Relaxed structures from a DFT study of interstitial H near the interface of Si3N4 on the polar faces of GaN

They can include metastable forms and reference structures, such as a clean host or a free molecule. Learned potentials proposed many of the starting structures, and made any amorphous part.

A periodic cell (Ga75H22N146Si50, charge +1), relaxed in r2SCAN:
293
Lattice="11.4786 0 0 -0.4415 11.4701 0 -0.2932 -0.2245 23.9293" pbc="T T T"
H 7.228 10.309 0.021
N 10.155 1.232 0.443
N 0.027 6.624 0.54
N 9.175 4.4 0.679
N 1.681 0.427 0.848
N 6.987 1.964 0.799
N 3.835 2.71 0.836
N 0.761 3.559 0.83
N 6.127 4.979 0.759
N 2.162 8.857 0.823
N 10.534 9.639 0.772
N 4.298 11.09 0.781
N 3.058 5.771 0.864
N 8.289 7.354 0.914
N 5.257 8.079 0.888
N 7.411 10.405 1.009
Ga 8.733 2.494 1.237
Ga 0.397 1.675 1.348
Ga 1.786 7.028 1.334
Ga 10.117 7.842 1.308
Ga 9.224 10.974 1.303
Ga 6.521 0.273 1.442
Ga 3.37 0.899 1.447
Ga 5.686 3.171 1.398
Ga 10.942 4.86 1.385
Ga 7.838 5.558 1.446
Ga 4.753 6.26 1.401
Ga 0.835 10.178 1.379
Ga 2.581 4.079 1.452
Ga 6.99 8.617 1.548
Ga 3.912 9.339 1.483
N 0.353 1.736 3.335
N 8.791 2.502 3.266
N 10.958 4.803 3.316
N 1.691 7.083 3.339
N 10.091 7.845 3.287
N 9.214 10.937 3.292
N 6.527 0.196 3.399
N 3.468 0.945 3.402
N 5.649 3.259 3.363
N 2.569 3.999 3.401
N 7.871 5.549 3.372
N 4.813 6.317 3.378
N 3.903 9.362 3.408
N 0.807 10.114 3.363
N 6.994 8.614 3.456
Ga 7.007 1.995 3.948
Ga -0.071 6.568 3.877
Ga 1.678 0.445 3.978
Ga 10.087 1.237 3.981
Ga 3.9 2.729 4.019
Ga 0.808 3.498 3.978
Ga 9.198 4.263 3.962
Ga 6.098 5.026 4.008
Ga 3.027 5.801 3.962
Ga 8.337 7.335 3.999
Ga 5.223 8.082 4.048
Ga 2.123 8.858 4.007
Ga 10.517 9.647 3.96
Ga 7.449 10.429 3.998
Ga 4.34 11.158 4.048
H 0.267 7.669 5.663
N 10.095 1.237 5.949
N 7.012 1.996 5.924
N 0.816 3.534 5.942
N 9.232 4.306 5.922
N 3.053 5.784 5.939
N -0.052 6.716 5.901
N 8.302 7.348 5.948
N 10.517 9.642 5.937
N 1.683 0.456 5.958
N 3.903 2.737 5.973
N 6.123 5.025 5.953
N 5.211 8.097 5.986
N 2.117 8.859 5.973
N 7.451 10.42 5.954
N 4.341 11.163 5.994
Ga 6.559 0.218 6.598
Ga 3.445 0.964 6.623
Ga 0.38 1.731 6.623
Ga 8.761 2.499 6.583
Ga 5.673 3.24 6.592
Ga 2.594 4.012 6.607
Ga 10.973 4.729 6.613
Ga 7.875 5.555 6.568
Ga 4.816 6.294 6.603
Ga 6.972 8.643 6.579
Ga 3.895 9.385 6.613
Ga 0.801 10.159 6.636
Ga 9.207 10.932 6.609
Ga 1.875 7.07 6.678
Ga 9.964 7.941 6.668
N 8.762 2.511 8.531
N 5.666 3.241 8.54
N 10.997 4.817 8.526
N 7.878 5.573 8.5
N 4.79 6.292 8.547
N 6.991 8.635 8.52
N 3.888 9.362 8.549
N 6.547 0.202 8.556
N 3.443 0.969 8.575
N 0.388 1.741 8.591
N 2.58 4.023 8.559
N 1.73 7.089 8.568
N 10.093 7.914 8.575
N 0.811 10.151 8.598
N 9.213 10.918 8.567
Ga 9.2 4.311 9.136
Ga 8.311 7.357 9.148
Ga 10.085 1.237 9.2
Ga 6.994 1.985 9.192
Ga 3.901 2.748 9.225
Ga 6.127 5.016 9.168
Ga 3.03 5.789 9.231
Ga -0.056 6.619 9.152
Ga 5.229 8.088 9.151
Ga 2.138 8.879 9.247
Ga 7.441 10.406 9.195
Ga 4.319 11.148 9.182
Ga 1.706 0.451 9.29
Ga 0.842 3.52 9.252
Ga 10.541 9.701 9.31
N 9.203 4.348 11.05
N 8.34 7.381 11.049
N 10.062 1.247 11.134
N 6.143 4.986 11.112
N -0.059 6.641 11.06
N 5.244 8.051 11.081
N 4.277 11.097 11.113
N 6.995 1.967 11.154
N 3.896 2.758 11.173
N 0.828 3.534 11.236
N 3.009 5.803 11.159
N 2.147 8.838 11.19
N 7.429 10.399 11.158
N 1.713 0.431 11.262
N 10.551 9.749 11.325
Ga 6.475 0.162 11.721
Ga 8.775 2.57 11.702
Ga 10.962 4.873 11.666
Ga 7.87 5.625 11.729
Ga 4.802 6.255 11.719
Ga 10.09 7.903 11.744
Ga 6.995 8.595 11.716
Ga 5.667 3.217 11.786
Ga 1.677 7.054 11.829
Ga 3.935 9.289 11.767
Ga 3.485 0.965 11.872
Ga 0.35 1.715 11.855
Ga 2.607 4.051 11.937
Ga 9.122 11.008 11.885
Ga 0.93 10.109 12.027
H 3.727 1.109 13.445
H 0.212 1.522 13.39
N 6.106 0 13.55
N 8.948 2.951 13.55
N 10.796 5.199 13.59
N 8.084 5.775 13.638
N 5.017 6.1 13.608
N 9.999 7.819 13.635
N 6.985 8.282 13.598
N 1.403 7.124 13.744
N 4.061 8.681 13.748
N 2.954 4.274 13.804
N 9.031 -0.012 13.931
N 5.583 3.13 13.868
H -0.014 4.532 14.012
N 1.567 9.812 13.96
H 6.555 3.381 14.089
Si 9.152 4.571 14.09
H 4.264 9.616 14.138
Si 8.402 7.419 14.157
Si 5.498 7.608 14.204
Si -0.216 6.835 14.273
Si 4.56 4.646 14.364
H 0.449 2.655 14.456
Si 2.385 8.332 14.489
H 9.329 10.962 14.485
Si 5.612 1.327 14.59
Si 6.964 11.166 14.62
Si 8.842 1.712 14.713
N 0.552 3.399 15.152
N 7.266 1.367 15.284
Si 2.177 3.9 15.272
Si 0.894 10.594 15.255
N 1.521 0.801 15.504
N 10.669 10.638 15.678
N 3.371 2.732 15.849
N 9.205 4.321 15.754
N 4.661 0.453 15.904
N 10.101 1.831 15.908
N 5.695 7.642 15.912
N 8.471 7.854 15.86
N 6.591 10.166 15.928
N -0.385 6.783 16.019
N 4.714 4.826 16.092
Si 10.617 3.454 16.178
N 2.806 8.036 16.173
Si -0.1 0.798 16.284
Si 3.022 1.17 16.279
H 9.039 5.106 16.369
N 1.956 5.25 16.399
Si 7.04 8.581 16.447
Si 9.807 7.578 16.903
Si 4.376 7.92 16.907
N 1.289 10.021 16.895
Si 5.274 10.857 16.922
Si 4.541 3.333 16.985
H 6.43 2.057 17.073
Si 3.45 5.386 17.206
Si 0.504 5.745 17.157
Si -0.364 10.19 17.3
N 4.249 9.571 17.533
N 11.077 4.202 17.618
Si 2.511 9.162 17.605
N 5.698 2.352 17.724
H 6.811 6.036 17.838
N 2.595 1.341 17.927
N 10.304 8.908 17.944
N -0.143 0.308 18.005
N 9.398 6.426 18.091
N 4.065 6.69 18.105
N 6.857 0.111 18.175
N 3.497 3.993 18.2
N 7.087 8.758 18.157
H 2.051 0.599 18.34
N 0.606 6.74 18.592
H 8.743 2.131 18.653
Si 7.927 5.981 18.796
Si 2.671 2.721 18.935
Si 7.374 10.351 18.885
N 9.643 2.196 19.122
Si 10.063 3.877 19.055
Si 5.917 1.263 19.154
N 8.356 4.416 19.338
N 2.109 8.842 19.339
Si 10.362 0.675 19.417
Si 10.567 6.503 19.375
N 8.981 10.662 19.507
Si 10.113 9.287 19.648
Si 6.502 8.116 19.722
Si 4.278 6.268 19.828
Si 1.608 7.26 19.942
N 4.979 -0.077 19.956
N 1.296 3.017 19.963
N 3.809 2.291 20.124
N 10.929 4.969 20.08
N 5.429 4.892 20.171
N 2.566 5.851 20.275
N 7.498 6.851 20.25
N 9.9 7.762 20.322
N 4.895 7.914 20.277
N 6.641 9.744 20.322
N 6.4 2.462 20.373
Si 7.113 4.027 20.433
N 2.143 0.309 20.508
Si 1.128 4.645 20.609
N -0.027 9.879 20.605
Si 1.718 10.054 20.586
Si 3.776 0.731 20.795
Si 4.894 3.358 20.755
Si 4.781 9.725 20.806
N 10.989 0.928 21.135
Si 1.13 1.587 21.05
H -0.387 10.693 21.119
Si 8.693 7.365 21.47
H 0.166 8.226 21.524
N 0.706 7.361 21.566
N 3.137 9.866 21.682
Si 7.261 10.085 21.919
N 8.363 0.277 22.146
N 7.36 4.295 22.173
N 0.777 4.821 22.322
N 8.206 8.737 22.329
N 4.514 3.631 22.414
N 9.545 6.019 22.364
N 5.531 10.137 22.411
H 7.557 0.823 22.475
N 4.077 0.931 22.474
Si 9.802 1.253 22.488
N 1.674 2.289 22.537
N 10.118 3.027 22.519
H 5.492 6.12 22.564
Si -0.164 6.228 22.637
Si 8.965 4.389 22.827
Si 5.783 4.72 22.934
Si 3.427 2.398 23.04
Si 0.381 3.342 23.033
Si 4.05 10.819 22.956
H 1.929 8.641 23.73
H 10.174 9.408 23.679
H 7.931 7.287 23.832
H 5.002 7.913 23.797

A periodic cell (Ga75H22N146Si50, charge -1), relaxed in r2SCAN:
293
Lattice="11.4786 0 0 -0.4415 11.4701 0 -0.2932 -0.2245 23.9293" pbc="T T T"
N 10.157 1.227 0.415
N 0.037 6.632 0.545
N 9.189 4.397 0.689
N 10.535 9.628 0.738
N 1.685 0.426 0.782
N 7 1.957 0.803
N 3.839 2.701 0.848
N 0.768 3.581 0.818
N 6.14 4.969 0.776
N 2.191 8.832 0.783
N 4.294 11.086 0.785
N 3.068 5.765 0.854
N 8.318 7.347 0.94
N 5.271 8.062 0.896
N 7.375 10.383 0.961
Ga 0.41 1.679 1.326
Ga 8.747 2.483 1.283
Ga 0.855 10.164 1.325
Ga 9.2 10.951 1.256
Ga 5.696 3.156 1.425
Ga 10.955 4.876 1.425
Ga 4.756 6.25 1.425
Ga 1.795 7.02 1.363
Ga 10.146 7.856 1.38
Ga 6.522 0.268 1.461
Ga 3.345 0.887 1.481
Ga 2.588 4.08 1.471
Ga 7.857 5.553 1.476
Ga 3.92 9.326 1.49
Ga 7.004 8.602 1.564
N 9.137 10.916 3.2
N 0.372 1.819 3.254
N 8.822 2.476 3.289
N 10.967 4.853 3.342
N 1.708 7.062 3.348
N 10.121 7.883 3.331
N 0.88 10.056 3.263
N 6.509 0.194 3.408
N 3.426 0.928 3.424
N 5.657 3.244 3.381
N 2.588 4.002 3.411
N 7.886 5.541 3.393
N 4.824 6.303 3.392
N 3.93 9.348 3.409
N 7.003 8.593 3.465
Ga 1.561 0.407 4.016
Ga 10.179 1.147 4.005
Ga 7.034 1.983 3.965
Ga 3.891 2.705 4.031
Ga 0.808 3.525 3.978
Ga 9.223 4.243 3.986
Ga 6.111 5.016 4.024
Ga 3.035 5.794 3.99
Ga -0.053 6.625 4.016
Ga 8.378 7.34 4.019
Ga 2.138 8.841 3.997
Ga 10.568 9.771 3.994
Ga 7.443 10.42 3.984
Ga 5.239 8.071 4.059
Ga 4.316 11.156 4.056
H 10.97 11.415 4.634
N 7.005 1.985 5.941
N 0.814 3.497 5.948
N 9.216 4.275 5.943
N 7.467 10.409 5.949
N 1.737 0.459 6.02
N 10.067 1.248 6.006
N 3.91 2.74 5.986
N 6.118 5.027 5.969
N 3.027 5.798 5.957
N -0.058 6.566 5.97
N 8.343 7.334 5.965
N 5.232 8.089 5.997
N 2.134 8.869 5.961
N 10.527 9.594 5.988
N 4.356 11.152 6.006
Ga 6.574 0.2 6.592
Ga 3.47 0.963 6.64
Ga 0.383 1.713 6.622
Ga 8.755 2.499 6.601
Ga 5.675 3.239 6.592
Ga 2.577 4.013 6.596
Ga 10.987 4.774 6.587
Ga 7.887 5.549 6.563
Ga 4.789 6.294 6.6
Ga 1.715 7.083 6.589
Ga 10.105 7.85 6.616
Ga 7.014 8.624 6.57
Ga 3.895 9.367 6.606
Ga 0.808 10.149 6.62
Ga 9.236 10.907 6.605
N 10.997 4.782 8.549
N 7.883 5.562 8.508
N 1.722 7.084 8.539
N 7.002 8.624 8.522
N 6.556 0.189 8.564
N 3.463 0.966 8.603
N 0.395 1.724 8.611
N 8.755 2.5 8.563
N 5.67 3.235 8.552
N 2.581 4.014 8.564
N 4.793 6.284 8.553
N 10.111 7.887 8.574
N 3.896 9.352 8.554
N 0.825 10.142 8.607
N 9.22 10.904 8.581
Ga 9.209 4.3 9.133
Ga -0.047 6.591 9.143
Ga 8.336 7.349 9.126
Ga 5.239 8.08 9.136
Ga 10.089 1.225 9.192
Ga 6.994 1.974 9.193
Ga 3.903 2.75 9.223
Ga 0.837 3.507 9.243
Ga 6.133 5.013 9.157
Ga 3.017 5.796 9.196
Ga 2.139 8.854 9.223
Ga 7.452 10.393 9.185
Ga 4.329 11.135 9.178
Ga 1.716 0.439 9.282
Ga 10.551 9.671 9.278
N 8.347 7.374 11.044
N 10.069 1.24 11.141
N 9.202 4.34 11.062
N 6.146 4.983 11.113
N 3.01 5.799 11.148
N -0.052 6.63 11.067
N 5.25 8.044 11.078
N 4.284 11.088 11.119
N 6.995 1.956 11.167
N 3.901 2.758 11.183
N 0.832 3.525 11.248
N 2.151 8.828 11.186
N 7.435 10.389 11.16
N 1.727 0.427 11.28
N 10.561 9.739 11.323
Ga 6.483 0.149 11.718
Ga 8.778 2.561 11.698
Ga 10.966 4.864 11.657
Ga 7.874 5.621 11.719
Ga 4.801 6.249 11.703
Ga 10.096 7.894 11.731
Ga 7.002 8.585 11.705
Ga 5.674 3.217 11.779
Ga 1.681 7.047 11.819
Ga 3.937 9.277 11.75
Ga 3.502 0.962 11.861
Ga 0.355 1.708 11.856
Ga 2.606 4.051 11.926
Ga 9.134 10.995 11.861
Ga 0.933 10.101 12.008
H 0.209 1.523 13.396
N 6.102 -0.026 13.549
H 3.82 1.129 13.453
N 8.946 2.947 13.554
N 10.795 5.197 13.592
N 8.082 5.773 13.639
N 5.013 6.098 13.603
N 9.999 7.816 13.633
N 6.985 8.278 13.597
N 1.405 7.121 13.745
N 4.061 8.674 13.748
N 2.951 4.271 13.803
N 9.024 -0.011 13.939
N 5.579 3.132 13.867
H -0.013 4.532 14.009
N 1.572 9.809 13.965
H 6.55 3.375 14.096
Si 9.151 4.568 14.084
H 4.267 9.613 14.125
Si 8.403 7.416 14.151
Si 5.498 7.605 14.196
Si -0.216 6.833 14.267
Si 4.558 4.643 14.355
H 0.447 2.654 14.453
Si 2.387 8.33 14.484
H 9.323 10.961 14.484
Si 5.578 1.312 14.56
Si 6.958 11.167 14.621
Si 8.829 1.707 14.711
N 0.552 3.391 15.156
N 7.245 1.367 15.272
Si 2.175 3.899 15.269
Si 0.896 10.59 15.255
N 1.519 0.798 15.506
N 10.671 10.635 15.68
N 3.366 2.729 15.849
N 9.202 4.322 15.752
N 4.65 0.444 15.904
N 10.093 1.829 15.91
N 5.695 7.641 15.909
N 8.47 7.855 15.859
N 6.589 10.166 15.931
N -0.386 6.784 16.018
N 4.709 4.824 16.087
Si 10.612 3.452 16.175
N 2.805 8.034 16.174
Si -0.106 0.797 16.281
Si 3.018 1.167 16.282
H 9.048 5.114 16.363
N 1.953 5.248 16.4
Si 7.039 8.581 16.445
Si 9.806 7.58 16.901
Si 4.377 7.919 16.904
N 1.291 10.022 16.899
Si 5.271 10.857 16.921
Si 4.538 3.332 16.98
H 6.417 2.047 17.057
Si 3.449 5.386 17.204
Si 0.5 5.746 17.155
Si -0.362 10.192 17.303
N 4.25 9.568 17.533
N 11.073 4.203 17.613
Si 2.512 9.159 17.606
N 5.695 2.35 17.716
H 6.812 6.038 17.838
N 2.591 1.345 17.929
N 10.304 8.91 17.943
N -0.144 0.311 18.004
N 9.397 6.429 18.09
N 4.068 6.689 18.102
N 6.854 0.114 18.174
N 3.497 3.993 18.197
N 7.087 8.76 18.157
H 2.049 0.605 18.348
N 0.606 6.742 18.59
H 8.74 2.131 18.65
Si 7.926 5.984 18.798
Si 2.673 2.724 18.938
Si 7.371 10.354 18.884
N 9.643 2.198 19.115
Si 10.06 3.88 19.053
Si 5.912 1.27 19.153
N 8.353 4.418 19.337
N 2.107 8.844 19.337
Si 10.364 0.68 19.422
Si 10.567 6.506 19.375
N 8.979 10.666 19.502
Si 10.109 9.29 19.648
Si 6.504 8.12 19.727
Si 4.279 6.269 19.829
N 4.975 -0.071 19.949
Si 1.605 7.263 19.946
N 1.297 3.024 19.96
N 3.816 2.294 20.12
N 10.927 4.97 20.073
N 5.427 4.894 20.168
N 7.499 6.853 20.249
N 2.567 5.855 20.27
N 9.899 7.764 20.318
N 4.895 7.917 20.275
N 6.639 9.75 20.32
N 6.401 2.468 20.368
Si 7.117 4.031 20.444
N 2.142 0.316 20.507
Si 1.123 4.649 20.611
N -0.029 9.887 20.597
Si 1.717 10.06 20.586
Si 3.776 0.734 20.799
Si 4.896 3.361 20.764
Si 4.779 9.734 20.807
N 10.989 0.933 21.131
Si 1.13 1.595 21.056
H -0.388 10.702 21.112
Si 8.696 7.365 21.476
H 0.168 8.233 21.523
N 0.705 7.367 21.561
N 3.136 9.873 21.675
Si 7.262 10.096 21.922
N 8.359 0.288 22.132
N 7.367 4.295 22.179
N 0.777 4.835 22.313
N 8.205 8.744 22.311
N 4.521 3.626 22.421
N 9.548 6.023 22.363
N 5.524 10.146 22.401
H 7.565 0.818 22.514
N 4.079 0.934 22.472
Si 9.8 1.261 22.504
N 1.68 2.307 22.529
N 10.126 3.038 22.507
H 5.498 6.104 22.573
Si -0.161 6.239 22.661
Si 8.973 4.389 22.847
Si 0.385 3.36 23.037
Si 5.792 4.709 22.961
Si 4.044 10.823 22.97
Si 3.429 2.396 23.06
H 10.155 9.353 23.649
H 1.988 8.572 23.694
H 5.015 7.883 23.805
H 7.979 7.267 23.858
H 6.801 10.038 23.927

A periodic cell (Ga75H22N146Si50, charge -1), relaxed in r2SCAN:
293
Lattice="11.4786 0 0 -0.4415 11.4701 0 -0.2932 -0.2245 23.9293" pbc="T T T"
N 10.166 1.242 0.413
N 0.046 6.614 0.518
N 9.184 4.409 0.687
N 10.534 9.632 0.747
N 6.994 1.952 0.805
N 3.841 2.702 0.847
N 0.764 3.56 0.833
N 6.136 4.971 0.776
N 2.147 8.855 0.846
N 4.304 11.084 0.788
N 1.683 0.415 0.85
N 3.053 5.763 0.856
N 8.291 7.349 0.891
N 5.226 8.065 0.859
N 7.405 10.397 0.973
Ga 8.735 2.502 1.262
Ga 10.135 7.827 1.302
Ga 9.224 10.979 1.268
Ga 0.404 1.67 1.362
Ga 5.698 3.161 1.426
Ga 10.953 4.87 1.425
Ga 4.745 6.251 1.42
Ga 1.784 7.021 1.37
Ga 0.81 10.172 1.425
Ga 6.542 0.26 1.487
Ga 3.368 0.886 1.47
Ga 2.584 4.077 1.473
Ga 7.85 5.572 1.486
Ga 6.969 8.605 1.508
Ga 3.9 9.331 1.499
N 10.157 7.777 3.22
N 9.228 11.024 3.2
N 0.371 1.744 3.337
N 8.791 2.533 3.273
N 10.978 4.809 3.342
N 6.557 0.17 3.428
N 3.472 0.933 3.417
N 5.661 3.253 3.382
N 2.575 3.992 3.414
N 7.882 5.587 3.399
N 4.803 6.294 3.386
N 1.709 7.077 3.355
N 6.91 8.588 3.389
N 3.876 9.363 3.416
N 0.756 10.107 3.39
Ga 1.667 0.425 3.995
Ga 10.092 1.254 3.965
Ga 7.021 1.977 3.968
Ga 3.905 2.722 4.032
Ga 0.809 3.499 4.003
Ga 9.204 4.294 3.986
Ga 6.119 5.036 4.022
Ga 3.026 5.795 3.991
Ga -0.043 6.588 3.995
Ga 8.375 7.452 4.031
Ga 5.198 8.073 4.042
Ga 2.086 8.865 4.027
Ga 10.401 9.612 4.002
Ga 7.536 10.347 4.023
Ga 4.359 11.146 4.061
H 8.824 9.159 4.616
N 10.095 1.216 5.947
N 7.007 1.992 5.943
N 9.218 4.267 5.942
N 1.697 0.463 5.973
N 3.904 2.743 5.986
N 0.811 3.508 5.963
N 6.112 5.028 5.969
N 3.022 5.801 5.958
N -0.067 6.584 5.956
N 8.337 7.309 5.999
N 5.231 8.092 5.987
N 2.143 8.872 5.981
N 10.591 9.663 6.007
N 7.428 10.438 6.005
N 4.338 11.161 6.011
Ga 6.551 0.216 6.611
Ga 3.448 0.967 6.624
Ga 0.377 1.724 6.62
Ga 8.77 2.483 6.581
Ga 5.675 3.245 6.593
Ga 2.578 4.021 6.602
Ga 10.98 4.792 6.586
Ga 7.884 5.539 6.572
Ga 4.788 6.301 6.598
Ga 1.709 7.087 6.59
Ga 10.102 7.89 6.598
Ga 7.015 8.625 6.574
Ga 3.905 9.366 6.61
Ga 0.838 10.157 6.646
Ga 9.221 10.895 6.607
N 8.764 2.492 8.544
N 10.996 4.79 8.547
N 7.882 5.554 8.518
N 1.721 7.088 8.54
N 6.999 8.624 8.53
N 6.544 0.199 8.582
N 3.449 0.969 8.588
N 0.393 1.725 8.605
N 5.669 3.237 8.552
N 2.581 4.017 8.566
N 4.792 6.288 8.552
N 10.115 7.901 8.563
N 3.9 9.355 8.559
N 0.838 10.153 8.626
N 9.219 10.909 8.583
Ga 9.21 4.295 9.129
Ga -0.05 6.6 9.139
Ga 8.339 7.35 9.117
Ga 5.241 8.081 9.141
Ga 10.09 1.224 9.197
Ga 6.997 1.98 9.192
Ga 3.902 2.75 9.219
Ga 0.835 3.512 9.239
Ga 6.131 5.016 9.16
Ga 3.017 5.8 9.197
Ga 2.144 8.856 9.23
Ga 7.446 10.396 9.181
Ga 4.319 11.141 9.18
Ga 1.714 0.447 9.296
Ga 10.555 9.678 9.276
N 8.351 7.374 11.04
N 10.071 1.242 11.143
N 9.205 4.337 11.058
N 6.146 4.984 11.115
N 3.011 5.8 11.148
N -0.052 6.633 11.064
N 5.251 8.045 11.083
N 4.28 11.092 11.122
N 6.999 1.96 11.166
N 3.903 2.757 11.18
N 0.833 3.526 11.244
N 2.154 8.829 11.191
N 7.436 10.391 11.159
N 1.728 0.433 11.29
N 10.563 9.742 11.324
Ga 6.485 0.151 11.712
Ga 8.78 2.562 11.701
Ga 10.966 4.866 11.653
Ga 7.878 5.621 11.714
Ga 4.802 6.251 11.705
Ga 10.098 7.897 11.729
Ga 7.005 8.585 11.702
Ga 5.676 3.219 11.778
Ga 1.682 7.048 11.819
Ga 3.939 9.28 11.755
Ga 3.504 0.967 11.868
Ga 0.354 1.714 11.861
Ga 2.608 4.052 11.923
Ga 9.134 10.996 11.861
Ga 0.935 10.102 12.01
H 0.202 1.528 13.4
N 6.107 -0.026 13.544
H 3.829 1.136 13.459
N 8.95 2.946 13.555
N 10.798 5.196 13.589
N 8.087 5.772 13.635
N 5.015 6.097 13.604
N 10.003 7.815 13.631
N 6.989 8.277 13.595
N 1.409 7.12 13.745
N 4.065 8.674 13.75
N 2.955 4.267 13.8
N 9.027 -0.012 13.938
N 5.584 3.132 13.865
H -0.009 4.531 14.005
N 1.577 9.808 13.965
H 6.555 3.375 14.093
Si 9.154 4.568 14.082
Si 8.407 7.415 14.148
H 4.271 9.612 14.129
Si 5.502 7.604 14.196
Si -0.213 6.832 14.265
H 0.449 2.654 14.449
Si 4.562 4.641 14.354
Si 2.39 8.328 14.484
H 9.326 10.96 14.482
Si 5.58 1.311 14.556
Si 6.961 11.166 14.618
Si 8.832 1.706 14.711
N 0.555 3.39 15.153
N 7.248 1.365 15.27
Si 2.179 3.895 15.267
Si 0.9 10.589 15.255
N 1.523 0.797 15.505
N 10.675 10.634 15.679
N 3.37 2.725 15.847
N 9.207 4.322 15.751
N 4.654 0.44 15.902
N 10.096 1.827 15.91
N 5.7 7.638 15.908
N 8.475 7.852 15.857
N 6.594 10.164 15.928
N -0.381 6.781 16.015
N 4.715 4.82 16.086
Si 10.616 3.45 16.173
N 2.809 8.031 16.174
Si -0.102 0.796 16.28
Si 3.023 1.163 16.28
H 9.054 5.114 16.362
N 1.96 5.244 16.397
Si 7.044 8.579 16.443
Si 9.812 7.577 16.898
Si 4.382 7.916 16.903
N 1.296 10.021 16.899
Si 5.276 10.854 16.919
Si 4.543 3.328 16.977
H 6.423 2.042 17.056
Si 3.455 5.381 17.203
Si 0.507 5.742 17.151
Si -0.357 10.19 17.301
N 4.255 9.565 17.532
N 11.079 4.199 17.611
Si 2.517 9.157 17.605
N 5.7 2.347 17.715
H 6.821 6.032 17.834
N 2.6 1.338 17.928
N 10.31 8.907 17.94
N -0.139 0.309 18.003
N 9.405 6.424 18.087
N 4.074 6.685 18.101
N 6.859 0.111 18.172
N 3.503 3.987 18.195
N 7.093 8.758 18.154
H 2.059 0.596 18.346
N 0.614 6.738 18.584
H 8.743 2.13 18.655
Si 7.934 5.98 18.795
Si 2.681 2.717 18.937
Si 7.377 10.351 18.881
N 9.648 2.195 19.115
Si 10.067 3.876 19.052
Si 5.917 1.266 19.152
N 8.361 4.416 19.338
N 2.114 8.839 19.337
Si 10.369 0.677 19.421
Si 10.577 6.5 19.37
N 8.985 10.663 19.5
Si 10.116 9.287 19.646
Si 6.51 8.117 19.723
Si 4.286 6.264 19.827
N 4.982 -0.074 19.95
Si 1.613 7.256 19.942
N 1.306 3.014 19.96
N 3.823 2.288 20.121
N 10.939 4.966 20.069
N 5.433 4.89 20.166
N 7.507 6.851 20.245
N 2.575 5.847 20.266
N 9.91 7.759 20.312
N 4.902 7.913 20.274
N 6.644 9.748 20.316
N 6.408 2.465 20.368
Si 7.122 4.03 20.443
N 2.149 0.309 20.508
Si 1.134 4.639 20.609
N -0.022 9.881 20.598
Si 1.726 10.054 20.587
Si 3.783 0.728 20.802
Si 4.903 3.357 20.762
Si 4.787 9.732 20.807
N 10.994 0.931 21.13
Si 1.136 1.588 21.056
H -0.381 10.695 21.114
Si 8.706 7.364 21.468
H 0.173 8.218 21.517
N 0.715 7.355 21.553
N 3.145 9.87 21.677
Si 7.271 10.093 21.915
N 8.367 0.287 22.133
N 7.368 4.294 22.178
N 0.788 4.816 22.312
N 8.218 8.745 22.298
N 4.524 3.624 22.419
N 9.557 6.018 22.351
N 5.536 10.144 22.4
H 7.57 0.816 22.509
N 4.084 0.929 22.476
Si 9.806 1.264 22.501
N 1.681 2.289 22.538
N 10.127 3.04 22.507
H 5.5 6.103 22.568
Si -0.148 6.222 22.646
Si 8.974 4.394 22.844
Si 0.386 3.345 23.044
Si 5.793 4.709 22.961
Si 4.059 10.82 22.973
Si 3.434 2.394 23.058
H 10.208 9.403 23.655
H 7.933 7.25 23.81
H 4.929 7.877 23.768
H 1.9 8.641 23.754
H 6.878 10.102 23.923
